Relaxed structures: AlAs0.875Sb0.125/GaAs0.625Sb0.375 on AlP0.625Sb0.375(001)

Each layer is strained to the substrate's lattice, and an alloy is one quasirandom cell.

Bulk GaAs0.625Sb0.375, strained in its (001) plane (GaAs0.625Sb0.375), relaxed in r2SCAN+rVV10:
{"group": "Pm", "cell": {"a": 8.098, "b": 8.098, "c": 11.817, "beta": 90.0}, "sites": [["As", "1a", 0.2456, 0, 0.9424], ["As", "1a", 0.2463, 0, 0.4331], ["As", "1a", 0.7548, 0, 0.4329], ["As", "1b", 0.244, 0.5, 0.4328], ["As", "2c", 0.0034, 0.2457, 0.1919], ["As", "2c", 0.0057, 0.2461, 0.6834], ["As", "2c", 0.496, 0.2459, 0.192], ["Ga", "1a", 0.0013, 0, 0.5586], ["Ga", "1a", 0.0113, 0, 0.0706], ["Ga", "1a", 0.4873, 0, 0.0673], ["Ga", "1a", 0.5005, 0, 0.5443], ["Ga", "1b", 0.0003, 0.5, 0.08], ["Ga", "1b", 0.0124, 0.5, 0.5671], ["Ga", "1b", 0.485, 0.5, 0.5531], ["Ga", "1b", 0.4997, 0.5, 0.0762], ["Ga", "2c", 0.2395, 0.2369, 0.8151], ["Ga", "2c", 0.2477, 0.2492, 0.3144], ["Ga", "2c", 0.7514, 0.2376, 0.3066], ["Ga", "2c", 0.7625, 0.2501, 0.8051], ["Sb", "1a", 0.7529, 0, 0.9408], ["Sb", "1b", 0.2464, 0.5, 0.942], ["Sb", "1b", 0.7532, 0.5, 0.434], ["Sb", "1b", 0.7539, 0.5, 0.9416], ["Sb", "2c", 0.4964, 0.2457, 0.6832]]}

A superlattice of the two layers (24 Al, 38 As, 24 Ga and 10 Sb atoms), relaxed in r2SCAN:
96
Lattice="8.0978 0 0 0 8.0978 0 0 0 34.9204" pbc="T T T"
Al 0.1 4.048 0.608
Al 0.009 0.002 0.689
Al 3.933 3.95 0.678
Al 4.046 0.078 0.759
As 6.09 0.011 2.146
Sb 6.083 4.043 2.141
As 2.011 0.008 2.151
As 2.001 4.036 2.167
Al 2.012 2.014 3.587
Al 2.025 6.08 3.577
Al 6.082 1.932 3.664
Al 6.07 6.17 3.654
As 0.017 2.007 5.023
As 4.03 2.008 5.033
As 0.017 6.088 5.033
As 4.03 6.089 5.037
Al 0.013 0.016 6.44
Al 0.001 4.03 6.42
Al 4.049 4.047 6.444
Al 4.034 0.001 6.465
As 2.007 0.02 7.852
As 6.089 0.018 7.854
As 2.009 4.027 7.852
As 6.09 4.027 7.853
Al 1.932 6.087 9.212
Al 6.172 6.072 9.233
Al 2.018 2.007 9.298
Al 6.079 2.022 9.317
As 0.015 2.006 10.734
As 4.033 1.995 10.729
As 0.018 6.095 10.736
Sb 4.039 6.088 10.738
Al 0.092 4.046 12.114
Al 0.007 0.008 12.204
Al 3.942 3.94 12.203
Al 4.047 0.093 12.292
As 2.005 0.017 13.673
As 6.095 0.021 13.673
As 1.995 4.033 13.672
Sb 6.089 4.039 13.67
Al 2.006 2.023 15.108
Al 2.022 6.077 15.085
Al 6.087 1.934 15.199
Al 6.073 6.173 15.174
As 4.025 2.014 16.547
As 0.021 6.087 16.544
As 4.026 6.088 16.542
As 0.022 2.013 16.554
Ga 0.029 0.01 17.959
Ga 4.022 0 17.97
Ga 0.001 4.039 17.953
Ga 4.048 4.052 17.965
As 6.084 0.011 19.334
As 2.015 0.01 19.385
As 2.014 4.041 19.386
As 6.084 4.041 19.38
Ga 6.141 6.1 20.744
Ga 2.021 2.01 20.815
Ga 6.077 1.999 20.798
Ga 1.957 6.088 20.763
As 4.052 1.972 22.229
As 8.094 1.994 22.222
As 8.094 6.117 22.22
Sb 4.054 6.099 22.295
Ga 8.095 4.055 23.55
Ga -0.001 0.012 23.723
Ga 4.051 3.912 23.678
Ga 4.049 0.111 23.845
As 1.988 0.053 25.22
As 6.11 0.054 25.218
Sb 1.984 4.019 25.213
Sb 6.114 4.019 25.213
Ga 2.026 6.18 26.667
Ga 6.072 6.178 26.66
Ga 1.916 1.941 26.789
Ga 6.183 1.943 26.784
Sb 4.053 1.991 28.295
As 8.094 1.982 28.298
Sb 4.053 6.109 28.291
Sb 8.093 6.097 28.276
Ga 8.085 0.088 29.827
Ga 0.001 3.94 29.775
Ga 4.062 0.003 29.946
Ga 4.05 4.045 29.887
As 1.985 0.032 31.251
As 6.114 0.029 31.304
As 1.987 4.012 31.251
As 6.113 4.011 31.258
Ga 1.917 6.088 32.599
Ga 6.189 6.058 32.643
Ga 2.015 2.003 32.712
Ga 6.083 2.031 32.751
As 4.027 1.997 34.147
As 0.027 6.088 34.149
Sb 4.032 6.081 34.102
As 0.022 2.009 34.163
